Relaxed structures from a DFT study of these cases:
- Re (P63/mmc)
- pseudomorphic Re on Al(111)

They can include metastable forms and reference structures, such as a clean host or a free molecule. Learned potentials proposed many of the starting structures, and made any amorphous part.

Whole layers (Al8Re), relaxed in r2SCAN+rVV10 with the first 2 atoms held:
9
Lattice="2.821 0 0 1.4105 2.4431 0 0 0 38.1" pbc="T T F"
Al 1.41 0.814 2
Al 2.821 1.629 4.303
Al 0 0 6.609
Al 1.411 0.815 8.922
Al 2.821 1.629 11.229
Al 2.821 0.001 13.547
Al 1.411 0.815 15.845
Al 2.821 1.63 18.145
Re 2.821 0.001 20.214

Whole layers (Al8Re), relaxed in r2SCAN+rVV10 with the first 2 atoms held:
9
Lattice="2.821 0 0 1.4105 2.4431 0 0 0 38.1" pbc="T T F"
Al 1.41 0.814 2
Al 2.821 1.629 4.303
Al 2.821 0.002 6.606
Al 1.411 0.818 8.918
Al 2.821 1.634 11.22
Al 2.821 0.006 13.53
Al 1.41 0.822 15.827
Al 2.821 1.638 18.153
Re 1.41 0.824 20.218

Whole layers (Al8Re), relaxed in PBEsol with the first 2 atoms held:
9
Lattice="2.8386 0 0 1.4193 2.4583 0 0 0 38.337" pbc="T T F"
Al 1.419 0.819 2.012
Al 2.839 1.639 4.33
Al 0 0 6.643
Al 1.419 0.82 8.962
Al 2.839 1.64 11.278
Al 2.839 0.002 13.606
Al 1.419 0.822 15.906
Al 2.839 1.642 18.21
Re 2.839 0.003 20.259

Whole layers (Al8Re), relaxed in rev-vdW-DF2 with the first 2 atoms held:
9
Lattice="2.8594 0 0 1.4297 2.4763 0 0 0 38.6185" pbc="T T F"
Al 1.43 0.826 2.027
Al 2.859 1.651 4.362
Al 0 0 6.686
Al 1.43 0.826 9.019
Al 2.859 1.651 11.349
Al 0 0 13.692
Al 1.43 0.826 16.002
Al 2.859 1.651 18.309
Re 0 0 20.361

Whole layers (Al8Re), relaxed in RPBE with the first 2 atoms held:
9
Lattice="2.8748 0 0 1.4374 2.4897 0 0 0 38.8269" pbc="T T F"
Al 1.437 0.83 2.038
Al 2.875 1.66 4.385
Al 0 0 6.725
Al 1.437 0.83 9.072
Al 2.875 1.66 11.417
Al 0 0 13.773
Al 1.437 0.83 16.099
Al 2.875 1.66 18.428
Re 0 0 20.5

Whole layers (Al8Re2), relaxed in r2SCAN+rVV10 with the first 2 atoms held:
10
Lattice="2.821 0 0 1.4105 2.4431 0 0 0 38.1" pbc="T T F"
Al 1.41 0.814 2
Al 2.821 1.629 4.303
Al 2.821 0.001 6.603
Al 1.41 0.816 8.917
Al 2.821 1.631 11.216
Al 2.821 0.003 13.536
Al 1.411 0.818 15.821
Al 2.821 1.633 18.137
Re 2.821 0.004 20.276
Re 1.411 0.819 22.305

Whole layers (Al8Re2), relaxed in r2SCAN+rVV10 with the first 2 atoms held:
10
Lattice="2.821 0 0 1.4105 2.4431 0 0 0 38.1" pbc="T T F"
Al 1.41 0.814 2
Al 2.821 1.629 4.303
Al 1.411 2.441 6.601
Al 1.411 0.81 8.914
Al 2.821 1.623 11.213
Al 1.411 2.435 13.532
Al 1.41 0.805 15.818
Al 2.821 1.617 18.131
Re 1.41 2.431 20.285
Re 2.821 1.616 22.309

Whole layers (Al8Re2), relaxed in PBEsol with the first 2 atoms held:
10
Lattice="2.8386 0 0 1.4193 2.4583 0 0 0 38.337" pbc="T T F"
Al 1.419 0.819 2.012
Al 2.839 1.639 4.33
Al 1.419 2.456 6.637
Al 1.419 0.814 8.961
Al 2.839 1.631 11.274
Al 1.419 2.447 13.604
Al 1.419 0.806 15.897
Al 2.839 1.624 18.215
Re 1.42 2.442 20.36
Re 2.839 1.622 22.372

Whole layers (Al8Re2), relaxed in rev-vdW-DF2 with the first 2 atoms held:
10
Lattice="2.8594 0 0 1.4297 2.4763 0 0 0 38.6185" pbc="T T F"
Al 1.43 0.826 2.027
Al 2.859 1.651 4.362
Al 1.43 2.475 6.682
Al 1.43 0.823 9.021
Al 2.859 1.647 11.35
Al 1.43 2.471 13.695
Al 1.43 0.819 15.998
Al 2.859 1.644 18.319
Re 1.43 2.47 20.471
Re 2.859 1.644 22.493

Whole layers (Al8Re2), relaxed in RPBE with the first 2 atoms held:
10
Lattice="2.8748 0 0 1.4374 2.4897 0 0 0 38.8269" pbc="T T F"
Al 1.437 0.83 2.038
Al 2.875 1.66 4.385
Al 1.437 2.487 6.719
Al 1.438 0.825 9.072
Al 2.875 1.652 11.414
Al 1.438 2.478 13.773
Al 1.438 0.816 16.091
Al 2.875 1.644 18.434
Re 1.438 2.473 20.607
Re 2.875 1.643 22.64

Whole layers (Al8Re3), relaxed in r2SCAN+rVV10 with the first 2 atoms held:
11
Lattice="2.821 0 0 1.4105 2.4431 0 0 0 38.1" pbc="T T F"
Al 1.41 0.814 2
Al 2.821 1.629 4.303
Al 2.821 0.002 6.604
Al 1.41 0.817 8.919
Al 2.821 1.633 11.219
Al 2.821 0.006 13.535
Al 1.41 0.822 15.826
Al 2.821 1.638 18.145
Re 2.821 0.01 20.275
Re 2.821 1.639 22.425
Re 2.821 0.01 24.512

Whole layers (Al8Re3), relaxed in r2SCAN+rVV10 with the first 2 atoms held:
11
Lattice="2.821 0 0 1.4105 2.4431 0 0 0 38.1" pbc="T T F"
Al 1.41 0.814 2
Al 2.821 1.629 4.303
Al 1.411 2.438 6.606
Al 1.411 0.805 8.922
Al 2.821 1.615 11.223
Al 1.411 2.424 13.542
Al 1.411 0.791 15.835
Al 2.821 1.601 18.142
Re 1.41 2.413 20.292
Re 2.821 1.597 22.448
Re 1.41 0.783 24.548

Whole layers (Al8Re3), relaxed in PBEsol with the first 2 atoms held:
11
Lattice="2.8386 0 0 1.4193 2.4583 0 0 0 38.337" pbc="T T F"
Al 1.419 0.819 2.012
Al 2.839 1.639 4.33
Al 2.839 0.001 6.64
Al 1.419 0.821 8.966
Al 2.839 1.641 11.281
Al 2.839 0.003 13.607
Al 1.419 0.823 15.905
Al 2.839 1.643 18.233
Re 2.839 0.004 20.345
Re 2.839 1.643 22.482
Re 2.839 0.005 24.552

Whole layers (Al8Re3), relaxed in rev-vdW-DF2 with the first 2 atoms held:
11
Lattice="2.8594 0 0 1.4297 2.4763 0 0 0 38.6185" pbc="T T F"
Al 1.43 0.826 2.027
Al 2.859 1.651 4.362
Al 2.859 0.001 6.685
Al 1.43 0.828 9.025
Al 2.859 1.655 11.357
Al 2.859 0.006 13.698
Al 1.43 0.833 16.005
Al 2.859 1.659 18.338
Re 2.859 0.009 20.453
Re 2.859 1.66 22.599
Re 2.859 0.009 24.677

Whole layers (Al8Re3), relaxed in RPBE with the first 2 atoms held:
11
Lattice="2.8748 0 0 1.4374 2.4897 0 0 0 38.8269" pbc="T T F"
Al 1.437 0.83 2.038
Al 2.875 1.66 4.385
Al 2.875 0.002 6.724
Al 1.437 0.833 9.081
Al 2.874 1.665 11.428
Al 2.874 0.007 13.784
Al 1.437 0.839 16.11
Al 2.874 1.672 18.465
Re 2.874 0.013 20.604
Re 2.874 1.673 22.767
Re 2.874 0.014 24.86

Whole layers (Al8Re, net moment 0.2 μB), relaxed in r2SCAN+rVV10 with the first 2 atoms held:
9
Lattice="2.821 0 0 1.4105 2.4431 0 0 0 38.1" pbc="T T F"
Al 1.41 0.814 2
Al 2.821 1.629 4.303
Al 2.821 0.002 6.598
Al 1.411 0.818 8.902
Al 2.821 1.634 11.214
Al 2.821 0.007 13.513
Al 1.411 0.823 15.819
Re 2.821 1.637 17.899
Al 2.821 0.009 20.022

Whole layers (Al8Re), relaxed in r2SCAN+rVV10 with the first 2 atoms held:
9
Lattice="2.821 0 0 1.4105 2.4431 0 0 0 38.1" pbc="T T F"
Al 1.41 0.814 2
Al 2.821 1.629 4.303
Al 2.821 0.001 6.599
Al 1.41 0.816 8.902
Al 2.821 1.631 11.215
Al 2.821 0.003 13.514
Al 1.41 0.818 15.822
Re 2.821 1.632 17.906
Al 1.41 0.818 20.034

Whole layers (Al8Re), relaxed in PBEsol with the first 2 atoms held:
9
Lattice="2.8386 0 0 1.4193 2.4583 0 0 0 38.337" pbc="T T F"
Al 1.419 0.819 2.012
Al 2.839 1.639 4.33
Al 2.839 0.001 6.631
Al 1.419 0.821 8.941
Al 2.839 1.641 11.267
Al 2.839 0.003 13.568
Al 1.419 0.824 15.882
Re 2.839 1.643 17.945
Al 1.419 0.824 20.053

Whole layers (Al8Re), relaxed in rev-vdW-DF2 with the first 2 atoms held:
9
Lattice="2.8594 0 0 1.4297 2.4763 0 0 0 38.6185" pbc="T T F"
Al 1.43 0.826 2.027
Al 2.859 1.651 4.362
Al 2.859 0.001 6.671
Al 1.43 0.828 8.992
Al 2.859 1.655 11.333
Al 2.859 0.005 13.64
Al 1.43 0.83 15.954
Re 2.859 1.656 18.017
Al 1.43 0.83 20.133

Whole layers (Al8Re), relaxed in RPBE with the first 2 atoms held:
9
Lattice="2.8748 0 0 1.4374 2.4897 0 0 0 38.8269" pbc="T T F"
Al 1.437 0.83 2.038
Al 2.875 1.66 4.385
Al 2.875 0.001 6.707
Al 1.437 0.831 9.041
Al 2.875 1.661 11.392
Al 2.875 0.001 13.716
Al 1.437 0.83 16.046
Re 2.875 1.66 18.133
Al 1.437 0.83 20.273
